Relaxed structures from a DFT study of these cases:
- N on Si's site with added H near the interface of SiO2 on Si(001)
- N on Si's site near the interface of SiO2 on Si(001)

They can include metastable forms and reference structures, such as a clean host or a free molecule. Learned potentials proposed many of the starting structures, and made any amorphous part.

A periodic cell (H7O86Si166, charge -1), relaxed in r2SCAN:
259
Lattice="12.1738 0 0 0 12.1738 0 -0.3008 0.1299 29.8115" pbc="T T T"
O 5.981 6.066 0.096
Si 9.37 11.252 0.112
O 3.821 1.393 0.204
Si 2.468 8.95 0.407
Si 2.272 0.926 0.544
O 10.436 10.098 0.473
Si 4.493 5.551 0.643
Si 11.736 7.68 0.635
Si 7.126 10.567 0.629
Si 5.298 1.923 0.703
Si 11.919 3.909 0.737
Si 7.466 6.615 0.676
Si 9.57 3.287 0.899
O 9.883 0.316 1.002
Si 2.336 10.984 1.681
Si 3.524 7.341 1.824
Si 6.127 0.081 1.925
Si 7.21 8.588 1.93
Si 10.919 9.437 1.923
Si 1.127 2.434 1.954
Si 8.422 4.967 2.04
Si 12.109 5.872 1.985
Si 4.831 3.737 2.076
Si 9.671 1.396 2.222
Si 4.189 11.561 3.147
Si 5.329 8.012 3.239
Si 0.527 10.423 3.162
Si 2.929 3.141 3.322
Si 1.772 6.642 3.264
Si 9.049 9.092 3.325
Si 7.815 0.691 3.44
Si 6.652 4.286 3.418
Si 10.257 5.558 3.392
Si 11.592 1.782 3.453
Si 1.133 8.556 4.54
Si 3.564 1.219 4.564
Si 5.995 6.188 4.64
Si 4.761 9.805 4.634
Si 10.881 3.678 4.697
Si 2.369 4.918 4.731
Si 8.45 10.955 4.666
Si -0.042 12.107 4.726
Si 7.222 2.486 4.798
Si 9.654 7.347 4.763
Si 1.796 0.606 6.011
Si 5.344 1.842 6.031
Si 4.21 5.53 6.044
Si 11.531 7.977 6.014
Si 2.937 9.155 5.978
Si 6.603 10.375 6.017
Si 10.26 11.556 6.045
Si 9.079 3.078 6.095
Si 0.525 4.304 6.057
Si 7.797 6.737 6.058
Si 9.684 1.229 7.404
Si 1.175 2.445 7.365
Si 4.788 3.686 7.397
Si 8.441 4.914 7.42
Si -0.054 6.154 7.389
Si 3.575 7.354 7.387
Si 7.211 8.564 7.41
Si 10.883 9.757 7.418
Si 2.363 10.965 7.385
Si 5.997 12.2 7.39
Si 7.833 0.655 8.744
Si 11.542 1.804 8.715
Si 10.273 5.591 8.722
Si 2.966 3.086 8.751
Si 6.616 4.282 8.768
Si 1.768 6.712 8.759
Si 5.397 7.943 8.773
Si 9.043 9.158 8.778
Si 0.537 10.381 8.763
Si 4.176 11.578 8.753
H 9.323 3.169 8.942
Si 10.626 3.602 9.908
Si 3.551 1.245 10.101
Si 7.238 2.469 10.128
Si 2.332 4.879 10.14
Si 5.981 6.094 10.14
Si 9.642 7.329 10.144
Si 1.125 8.536 10.096
Si 4.785 9.768 10.122
Si 8.429 11.009 10.103
Si -0.059 12.209 10.126
Si 5.383 1.847 11.442
Si 0.443 4.231 11.387
Si 2.946 9.137 11.449
Si 1.741 0.666 11.498
Si 9.022 3.099 11.534
Si 4.152 5.49 11.516
Si 7.816 6.676 11.513
Si 11.484 7.921 11.474
Si 6.609 10.399 11.47
Si 10.256 11.632 11.46
Si 5.989 0.055 12.833
Si -0.03 6.062 12.784
Si 7.186 8.547 12.794
Si 10.833 9.769 12.773
Si 2.333 10.963 12.777
Si 9.68 1.294 12.851
Si 1.169 2.519 12.866
Si 4.795 3.637 12.852
Si 3.525 7.342 12.858
Si 8.438 4.874 12.955
Si 8.99 9.196 14.127
Si 0.499 10.328 14.098
Si 4.14 11.55 14.143
Si 7.824 0.738 14.174
Si 11.508 1.905 14.215
Si 10.364 5.521 14.193
Si 1.718 6.691 14.244
Si 5.367 7.977 14.172
Si 3.033 3.008 14.281
Si 6.561 4.23 14.291
Si 9.723 7.404 15.449
Si -0.097 12.157 15.428
Si 5.966 6.166 15.505
Si 8.364 11.058 15.452
Si 3.584 1.106 15.634
Si 10.922 3.713 15.64
Si 2.497 4.889 15.6
Si 1.048 8.544 15.564
Si 4.77 9.779 15.563
Si 7.147 2.393 15.754
Si 7.94 6.59 16.66
Si 10.28 11.442 16.729
Si 1.774 0.102 16.817
Si 2.824 9.354 16.831
Si 6.438 10.921 16.794
Si 8.889 3.555 16.891
Si 0.679 4.323 16.929
Si 11.251 8.47 16.899
Si 5.537 1.045 17.002
Si 4.291 5.574 17.026
O 8.292 5.065 17.151
O 10.736 9.966 17.28
O 2.323 10.823 17.345
O 0.401 5.781 17.608
H 4.785 4.356 17.739
H 10.032 0.158 17.896
O 7.838 7.618 17.928
O 1.263 0.766 18.219
O 1.041 3.358 18.206
O 3.06 8.43 18.184
O 6.877 10.158 18.2
O 9.235 3.104 18.436
O 11.353 7.851 18.413
Si 4.133 7.3 18.663
Si 11.713 6.348 18.846
Si 7.02 8.671 18.828
O 10.371 5.476 19.002
O 5.528 8.07 18.99
Si 1.585 2.099 19.053
Si 4.611 1.352 19.199
O 3.196 2.191 19.254
Si 9.668 4.154 19.599
O 4.341 12.027 19.813
O 3.703 6.718 20.148
O 5.62 2.146 20.198
O 0.423 6.322 20.182
O 7.828 8.807 20.223
O 8.396 4.642 20.443
O 0.789 1.989 20.463
O 10.756 3.424 20.512
H 2.139 11.012 20.579
O 6.061 5.721 20.804
Si 3.467 11.396 21.048
O 10.592 0.876 21.141
O 8.002 1.476 21.077
H 2.406 7.956 21.101
O 8.716 11.148 21.125
Si 11.537 2.204 21.19
Si 4.697 6.361 21.397
Si 6.551 2.034 21.512
Si 7.264 4.928 21.531
Si 8.121 9.701 21.537
Si 9.11 0.444 21.646
Si 0.54 6.932 21.667
O 4.209 10.105 21.684
O 1.722 8.027 21.775
O 6.728 3.52 22.132
O 11.321 7.642 22.06
O 3.344 0.355 22.205
O 5.063 7.705 22.207
O 3.997 5.248 22.336
O 6.725 9.828 22.331
O 9.201 9.04 22.523
O 5.864 1.074 22.635
O 0.777 5.664 22.646
Si 5.236 9.265 22.593
O 11.774 2.65 22.729
O 7.772 5.846 22.769
Si 4.338 1.135 23.205
O 3.901 2.686 23.171
O 9.965 4.575 23.203
Si 10.394 8.236 23.226
O 9.024 0.532 23.264
Si 3.874 4.231 23.588
Si 10.993 3.511 23.855
Si 8.95 5.653 23.863
O 9.736 7.039 24.109
Si 1.072 5.3 24.183
O 11.292 9.147 24.226
O 4.978 9.433 24.193
O 2.451 4.49 24.298
O 11.296 0.239 24.46
Si 9.843 0.932 24.589
O 4.248 0.45 24.678
O -0.1 4.322 24.744
O 5.042 4.509 24.683
O 10.087 2.521 24.751
O 1.139 6.664 25.03
O 1.697 11.994 24.958
O 4.807 7.051 25.125
O 8.382 5.11 25.265
Si 5.435 8.506 25.447
O 7.062 8.493 25.596
Si 0.221 12.161 25.605
Si 11.18 9.379 25.836
Si 3.088 12.275 25.755
O 9.059 0.439 25.889
Si 4.944 5.621 25.859
O 9.586 9.427 26.092
O -0.244 10.753 26.299
Si 1.119 7.375 26.48
O 2.263 8.521 26.496
O 0.317 1.32 26.562
O 11.865 8.136 26.637
Si 8.071 9.263 26.617
O 2.912 1.394 26.724
Si 7.748 5.074 26.745
O 6.279 5.747 26.749
O 3.313 11.002 26.72
O 3.671 5.259 26.764
O 7.452 10.75 26.81
O 4.82 8.97 26.876
O 7.456 3.552 27.184
Si 8.276 12.092 27.182
Si 3.325 9.477 27.254
Si 1.562 1.927 27.457
O 1.754 3.549 27.607
O 1.382 6.207 27.591
O 7.271 1.037 27.752
Si 2.477 5.007 27.815
O 8.734 5.877 27.753
O 8.168 8.467 28.017
Si 7.288 2.516 28.407
O 9.326 11.725 28.353
Si 8.74 7.151 28.795
O 3.021 9.382 28.84
O 1.278 1.208 28.881
H -0.157 4.274 29.138
O 5.895 2.612 29.24
H 6.043 10.487 29.192
O 8.567 2.798 29.345
O 3.163 5.152 29.274
O 10.271 7.427 29.317
O 0.673 8.459 29.806

A periodic cell (H7O86Si166, charge -1), relaxed in r2SCAN:
259
Lattice="12.1738 0 0 0 12.1738 0 -0.3008 0.1299 29.8115" pbc="T T T"
O 5.974 6.071 0.093
Si 9.359 11.25 0.114
O 3.811 1.392 0.207
Si 2.464 8.95 0.409
Si 2.262 0.925 0.546
O 10.423 10.093 0.474
Si 4.488 5.554 0.642
Si 11.732 7.675 0.633
Si 7.117 10.566 0.633
Si 5.289 1.924 0.701
Si 11.908 3.908 0.736
Si 7.459 6.617 0.676
Si 9.559 3.286 0.897
O 9.874 0.312 1.006
Si 2.325 10.982 1.685
Si 3.522 7.342 1.826
Si 6.118 0.082 1.925
Si 7.203 8.587 1.936
Si 10.909 9.428 1.92
Si 1.116 2.435 1.955
Si 8.407 4.965 2.038
Si 12.104 5.868 1.986
Si 4.822 3.738 2.073
Si 9.658 1.396 2.222
Si 4.18 11.565 3.148
Si 5.327 8.005 3.249
Si 0.512 10.411 3.162
Si 2.92 3.142 3.322
Si 1.77 6.641 3.263
Si 9.043 9.091 3.33
Si 7.801 0.696 3.442
Si 6.64 4.285 3.421
Si 10.242 5.557 3.384
Si 11.578 1.783 3.453
Si 1.127 8.549 4.546
Si 3.558 1.223 4.567
Si 4.754 9.807 4.628
Si 10.865 3.683 4.694
Si 2.375 4.924 4.729
Si 5.979 6.173 4.66
Si 8.444 10.962 4.667
Si 12.12 12.101 4.717
Si 7.187 2.482 4.806
Si 9.65 7.342 4.764
Si 1.78 0.603 5.997
Si 0.519 4.311 6.03
Si 11.523 7.968 6.024
Si 2.934 9.162 5.975
Si 6.598 10.371 6.011
Si 5.312 1.866 6.056
Si 9.055 3.072 6.086
Si 4.207 5.494 6.075
Si 7.797 6.731 6.064
Si 10.256 11.562 6.05
Si 1.11 2.441 7.315
Si 9.665 1.23 7.41
Si 8.411 4.898 7.425
Si -0.069 6.134 7.398
Si 3.575 7.355 7.37
Si 7.206 8.561 7.412
Si 10.879 9.759 7.418
Si 2.358 10.972 7.384
Si 5.984 12.199 7.371
Si 4.65 3.641 7.478
Si 7.814 0.639 8.733
Si 11.502 1.867 8.74
Si 6.56 4.255 8.741
Si 10.262 5.525 8.749
Si 1.761 6.76 8.746
Si 4.191 11.552 8.746
Si 5.393 7.928 8.772
Si 9.044 9.149 8.775
Si 0.525 10.406 8.762
Si 2.707 3 8.935
H 1.397 2.577 9.934
Si -0.067 0.067 10.114
Si 3.607 1.194 10.116
Si 7.241 2.468 10.11
Si 10.912 3.704 10.102
Si 2.388 4.979 10.139
Si 6.003 6.084 10.131
Si 9.646 7.312 10.138
Si 1.123 8.567 10.097
Si 4.791 9.751 10.121
Si 8.437 11.004 10.103
Si 1.758 0.67 11.473
Si 5.418 1.838 11.453
Si 9.073 3.115 11.457
Si 0.588 4.281 11.456
Si 4.191 5.523 11.532
Si 7.824 6.682 11.508
Si 11.486 7.928 11.466
Si 2.95 9.144 11.454
Si 6.613 10.397 11.467
Si 10.268 11.63 11.453
Si 9.688 1.307 12.818
Si 4.809 3.64 12.845
Si -0.032 6.095 12.813
Si 7.191 8.55 12.794
Si 10.836 9.772 12.772
Si 2.327 10.97 12.776
Si 6.007 12.223 12.843
Si 1.199 2.492 12.883
Si 8.453 4.869 12.921
Si 3.538 7.36 12.872
Si 8.995 9.201 14.126
Si 0.505 10.321 14.099
Si 4.142 11.552 14.139
Si 7.844 0.749 14.168
Si 11.51 1.909 14.208
Si 10.359 5.523 14.196
Si 5.379 7.99 14.182
Si 3.053 3.015 14.289
Si 6.58 4.229 14.277
Si 1.734 6.702 14.258
Si 8.379 11.069 15.447
Si -0.095 12.156 15.419
Si 5.982 6.166 15.497
Si 9.721 7.409 15.452
Si 3.595 1.107 15.633
Si 10.93 3.714 15.638
Si 2.51 4.896 15.606
Si 1.054 8.548 15.575
Si 4.781 9.791 15.569
Si 7.159 2.398 15.75
Si 7.946 6.591 16.665
Si 10.289 11.443 16.73
Si 1.777 0.111 16.811
Si 2.831 9.364 16.833
Si 6.45 10.932 16.791
Si 8.898 3.557 16.891
Si 0.688 4.327 16.93
Si 11.255 8.47 16.902
Si 5.546 1.054 17.002
Si 4.308 5.582 17.024
O 8.301 5.067 17.154
O 10.742 9.966 17.282
O 2.326 10.833 17.344
O 0.402 5.785 17.605
H 4.796 4.366 17.746
H 10.044 0.16 17.897
O 7.84 7.616 17.935
O 1.26 0.775 18.21
O 1.046 3.366 18.211
O 3.066 8.438 18.186
O 6.899 10.164 18.193
O 9.243 3.102 18.435
O 11.35 7.85 18.416
Si 4.143 7.31 18.662
Si 11.716 6.348 18.846
Si 7.029 8.679 18.828
O 10.376 5.474 19.003
O 5.533 8.089 18.991
Si 1.587 2.101 19.052
Si 4.616 1.354 19.199
O 3.199 2.19 19.252
Si 9.673 4.151 19.6
O 4.347 12.028 19.811
O 3.712 6.721 20.143
O 5.622 2.149 20.2
O 0.429 6.323 20.181
O 7.834 8.813 20.224
O 8.4 4.639 20.443
O 0.792 1.986 20.463
O 10.761 3.423 20.514
H 2.145 11.012 20.576
O 6.067 5.721 20.802
Si 3.472 11.396 21.046
O 10.594 0.877 21.144
O 8.003 1.478 21.077
H 2.408 7.958 21.098
O 8.719 11.15 21.13
Si 11.541 2.203 21.192
Si 4.703 6.361 21.394
Si 6.553 2.036 21.514
Si 7.269 4.928 21.531
Si 8.124 9.703 21.54
Si 9.111 0.447 21.649
Si 0.543 6.933 21.666
O 4.213 10.104 21.681
O 1.728 8.024 21.776
O 6.731 3.521 22.134
O 11.325 7.645 22.058
O 3.348 0.354 22.203
O 5.069 7.704 22.206
O 4 5.248 22.33
O 6.727 9.83 22.333
O 9.202 9.039 22.525
O 5.866 1.076 22.637
O 0.775 5.664 22.645
Si 5.238 9.264 22.593
O 11.778 2.649 22.731
O 7.777 5.847 22.767
Si 4.339 1.137 23.206
O 3.902 2.687 23.168
O 9.966 4.572 23.205
Si 10.397 8.235 23.226
O 9.023 0.538 23.266
Si 3.875 4.232 23.584
Si 10.996 3.51 23.858
Si 8.953 5.652 23.863
O 9.742 7.036 24.109
Si 1.073 5.301 24.182
O 11.294 9.147 24.226
O 4.977 9.432 24.192
O 2.453 4.493 24.293
O 11.293 0.236 24.46
Si 9.843 0.933 24.592
O 4.245 0.453 24.679
O -0.097 4.323 24.746
O 5.042 4.51 24.68
O 10.091 2.521 24.756
O 1.14 6.666 25.028
O 1.695 11.994 24.958
O 4.801 7.051 25.125
O 8.381 5.111 25.265
Si 5.431 8.505 25.448
O 7.059 8.492 25.596
Si 0.219 12.159 25.605
Si 11.178 9.378 25.836
Si 3.086 12.275 25.756
O 9.058 0.439 25.891
Si 4.941 5.62 25.858
O 9.584 9.426 26.089
O -0.245 10.752 26.3
Si 1.118 7.375 26.479
O 2.26 8.521 26.496
O 0.314 1.32 26.561
O 11.863 8.134 26.636
Si 8.069 9.261 26.616
O 2.908 1.393 26.726
Si 7.744 5.073 26.744
O 6.276 5.748 26.747
O 3.311 11.002 26.72
O 3.668 5.255 26.762
O 7.449 10.748 26.807
O 4.817 8.971 26.876
O 7.449 3.551 27.18
Si 8.271 12.092 27.183
Si 3.322 9.477 27.255
Si 1.557 1.926 27.459
O 1.75 3.548 27.608
O 1.379 6.205 27.588
O 7.263 1.035 27.748
Si 2.474 5.005 27.814
O 8.729 5.874 27.755
O 8.166 8.465 28.014
Si 7.279 2.514 28.403
O 9.318 11.725 28.356
Si 8.736 7.149 28.795
O 3.016 9.384 28.84
O 1.27 1.207 28.881
H -0.168 4.277 29.137
O 5.884 2.61 29.235
H 6.034 10.482 29.196
O 8.557 2.796 29.342
O 3.159 5.155 29.273
O 10.269 7.422 29.313
O 0.67 8.455 29.808

A periodic cell (H7O86Si166, charge +1), relaxed in HSE06:
259
Lattice="12.1738 0 0 0 12.1738 0 -0.3008 0.1299 29.8115" pbc="T T T"
O 0.965 8.33 0.026
O 5.974 6.077 0.123
Si 9.367 11.26 0.121
O 3.814 1.374 0.248
Si 2.459 8.954 0.407
O 10.425 10.107 0.501
Si 2.262 0.922 0.556
Si 4.484 5.557 0.636
Si 11.724 7.682 0.641
Si 7.125 10.568 0.64
Si 5.294 1.914 0.707
Si 7.461 6.622 0.679
Si 11.903 3.91 0.755
Si 9.557 3.291 0.915
O 9.868 0.316 1.027
Si 2.322 10.981 1.692
Si 3.515 7.343 1.823
Si 6.114 0.074 1.935
Si 7.201 8.59 1.938
Si 10.908 9.435 1.933
Si 1.113 2.434 1.962
Si 8.411 4.975 2.049
Si 12.098 5.874 1.994
Si 4.819 3.738 2.066
Si 9.655 1.399 2.231
Si 5.318 8.014 3.238
Si 0.517 10.417 3.171
Si 4.173 11.558 3.15
Si 2.919 3.144 3.315
Si 1.764 6.645 3.26
Si 9.036 9.088 3.332
Si 7.799 0.687 3.442
Si 6.636 4.287 3.41
Si 10.245 5.561 3.393
Si 11.58 1.78 3.454
Si 1.126 8.55 4.543
Si 3.543 1.222 4.557
Si 5.979 6.183 4.632
Si 4.747 9.803 4.63
Si 10.871 3.68 4.686
Si 2.364 4.921 4.717
Si 8.43 10.951 4.663
Si 12.122 12.108 4.725
Si 7.193 2.484 4.784
Si 9.65 7.346 4.766
Si 1.78 0.608 6.012
Si 5.324 1.833 6.017
Si 0.516 4.308 6.031
Si 4.195 5.534 6.035
Si 7.783 6.747 6.044
Si 11.523 7.979 6.018
Si 2.926 9.159 5.972
Si 6.588 10.365 6.009
Si 10.251 11.536 6.028
Si 9.057 3.073 6.064
Si 1.141 2.463 7.349
Si 9.633 1.204 7.357
Si 4.766 3.678 7.37
Si 8.395 4.905 7.383
Si -0.063 6.137 7.374
Si 3.567 7.359 7.373
Si 7.199 8.56 7.409
Si 10.876 9.757 7.421
Si 2.354 10.969 7.378
Si 5.974 12.191 7.37
Si 7.807 0.628 8.724
Si 11.481 1.795 8.675
Si 2.953 3.063 8.732
Si 10.236 5.583 8.692
Si 1.748 6.747 8.741
Si 4.167 11.57 8.743
Si 6.583 4.274 8.751
Si 5.384 7.943 8.766
Si 9.038 9.148 8.768
Si 0.528 10.404 8.754
Si 10.59 3.599 9.874
Si -0.086 0.054 10.125
Si 3.553 1.238 10.087
Si 7.179 2.441 10.093
Si 2.442 4.926 10.072
Si 5.999 6.102 10.125
Si 9.63 7.318 10.145
Si 1.13 8.564 10.091
Si 4.785 9.769 10.114
Si 8.427 10.997 10.095
H 11.798 3.81 10.899
Si 11.485 7.943 11.445
Si 2.953 9.146 11.441
Si 1.745 0.663 11.477
Si 5.366 1.838 11.451
Si 8.972 3.077 11.481
Si 4.202 5.51 11.533
Si 7.814 6.686 11.51
Si 6.607 10.4 11.458
Si 10.248 11.624 11.45
Si 0.88 4.382 11.7
Si 9.687 1.293 12.817
Si 7.188 8.558 12.784
Si 10.834 9.773 12.765
Si 2.335 10.966 12.768
Si 6 12.226 12.826
Si 4.819 3.64 12.854
Si 8.442 4.877 12.918
Si -0.031 6.171 12.863
Si 3.54 7.362 12.855
Si 1.252 2.441 12.97
Si 8.992 9.203 14.109
Si 0.504 10.328 14.085
Si 4.147 11.56 14.128
Si 7.832 0.756 14.159
Si 11.496 1.913 14.218
Si 10.356 5.5 14.194
Si 5.38 7.987 14.166
Si 3.103 3.013 14.339
Si 6.585 4.226 14.289
Si 1.766 6.722 14.282
Si 9.722 7.408 15.421
Si 8.379 11.071 15.425
Si -0.092 12.154 15.412
Si 5.979 6.17 15.488
Si 4.781 9.794 15.543
Si 3.619 1.09 15.648
Si 10.933 3.714 15.65
Si 2.518 4.903 15.623
Si 1.061 8.567 15.573
Si 7.153 2.389 15.755
Si 7.948 6.598 16.644
Si 10.286 11.44 16.715
Si 1.784 0.11 16.807
Si 2.847 9.368 16.827
Si 6.454 10.93 16.768
Si 8.89 3.558 16.89
Si 0.694 4.33 16.943
Si 11.252 8.461 16.88
Si 5.555 1.037 17.019
Si 4.322 5.582 17.026
O 8.296 5.069 17.1
O 10.738 9.957 17.232
O 2.336 10.834 17.321
O 0.4 5.784 17.603
H 4.81 4.349 17.71
H 10.044 0.149 17.884
O 7.859 7.632 17.896
O 1.254 0.779 18.187
O 1.063 3.354 18.191
O 3.092 8.426 18.152
O 6.901 10.156 18.152
O 9.221 3.112 18.425
O 11.332 7.839 18.381
Si 4.162 7.309 18.662
Si 11.702 6.346 18.843
Si 7.047 8.682 18.809
O 10.371 5.46 18.975
O 5.557 8.079 18.95
Si 1.589 2.092 19.05
Si 4.607 1.326 19.226
O 3.201 2.174 19.229
Si 9.671 4.149 19.599
O 4.315 12.008 19.819
O 3.734 6.725 20.132
O 5.627 2.113 20.201
O 0.403 6.34 20.175
O 7.851 8.83 20.192
O 0.788 1.976 20.447
O 8.41 4.644 20.443
O 10.769 3.406 20.478
H 2.125 11.006 20.62
O 6.083 5.729 20.801
O 10.59 0.873 21.136
O 7.999 1.459 21.09
H 2.412 7.959 21.089
O 8.727 11.145 21.136
Si 3.459 11.386 21.079
Si 11.538 2.194 21.183
Si 4.715 6.356 21.394
Si 6.554 2.021 21.524
Si 7.275 4.923 21.533
Si 8.126 9.7 21.531
Si 9.116 0.439 21.66
Si 0.534 6.962 21.658
O 1.703 8.067 21.727
O 4.206 10.097 21.701
O 6.729 3.515 22.11
O 11.318 7.663 22.056
O 3.357 0.354 22.221
O 5.058 7.698 22.208
O 4.01 5.233 22.307
O 6.72 9.814 22.301
O 9.189 9.025 22.515
O 0.794 5.699 22.631
Si 5.239 9.254 22.599
O 5.863 1.081 22.655
O 11.774 2.654 22.712
O 7.776 5.825 22.777
Si 4.339 1.142 23.226
O 3.9 2.688 23.177
O 9.968 4.569 23.206
Si 10.385 8.236 23.226
O 9.041 0.536 23.273
Si 3.878 4.237 23.575
Si 11.006 3.512 23.849
Si 8.957 5.644 23.868
O 9.736 7.033 24.099
Si 1.082 5.318 24.164
O 11.271 9.149 24.23
O 5.001 9.421 24.197
O 2.46 4.514 24.275
O 11.302 0.24 24.479
Si 9.854 0.938 24.6
O 4.243 0.464 24.699
O -0.082 4.331 24.717
O 5.044 4.525 24.665
O 10.11 2.524 24.752
O 1.148 6.671 25.024
O 1.698 12 24.978
O 4.803 7.056 25.159
O 8.401 5.109 25.277
Si 5.436 8.509 25.467
O 7.059 8.499 25.629
Si 0.223 12.154 25.621
Si 11.179 9.373 25.84
Si 3.085 12.283 25.774
O 9.063 0.455 25.9
Si 4.946 5.613 25.858
O 9.591 9.416 26.117
O -0.244 10.744 26.303
Si 1.125 7.374 26.472
O 2.262 8.522 26.512
O 0.316 1.306 26.589
O 11.871 8.131 26.632
Si 8.076 9.268 26.635
Si 7.753 5.07 26.747
O 6.282 5.728 26.745
O 3.304 11.01 26.739
O 2.908 1.395 26.75
O 3.684 5.222 26.767
O 7.469 10.757 26.831
O 4.813 8.988 26.886
O 7.465 3.553 27.201
Si 8.287 12.102 27.19
Si 3.318 9.485 27.259
Si 1.556 1.926 27.47
O 1.746 3.546 27.631
O 1.395 6.203 27.578
O 7.281 1.039 27.77
Si 2.48 5.001 27.807
O 8.723 5.879 27.767
O 8.168 8.476 28.04
Si 7.286 2.516 28.415
O 9.327 11.739 28.373
Si 8.735 7.153 28.794
O 1.273 1.22 28.904
O 3.009 9.391 28.85
H -0.172 4.273 29.158
H 6.031 10.482 29.215
O 5.893 2.596 29.255
O 3.161 5.166 29.272
O 10.258 7.42 29.342
O 8.549 2.81 29.373
